Relaxed crystal structures

LiAl2Te3I (Cm), relaxed in r2SCAN+rVV10:
{"group": "Cm", "cell": {"a": 14.122, "b": 4.187, "c": 7.75, "beta": 98.96}, "sites": [["Li", "2a", 0, 0, 0], ["Al", "2a", 0.2443, 0, 0.7284], ["Al", "2a", 0.4903, 0, 0.4927], ["Te", "2a", 0.4303, 0, 0.7953], ["Te", "2a", 0.6822, 0, 0.531], ["Te", "2a", 0.929, 0, 0.3083], ["I", "2a", 0.1946, 0, 0.0322]]}

LiAl2Te3I (Pma2), relaxed in r2SCAN+rVV10:
{"group": "Pma2", "cell": {"a": 8.52, "b": 8.75, "c": 5.953}, "sites": [["Li", "2a", 0, 0, 0], ["Al", "2b", 0, 0.5, -0.0168], ["Al", "2c", 0.25, 0.7232, 0.5224], ["I", "2c", 0.25, -0.0179, 0.2922], ["Te", "2c", 0.25, 0.4774, 0.2549], ["Te", "4d", -0.0149, 0.7429, 0.7345]]}
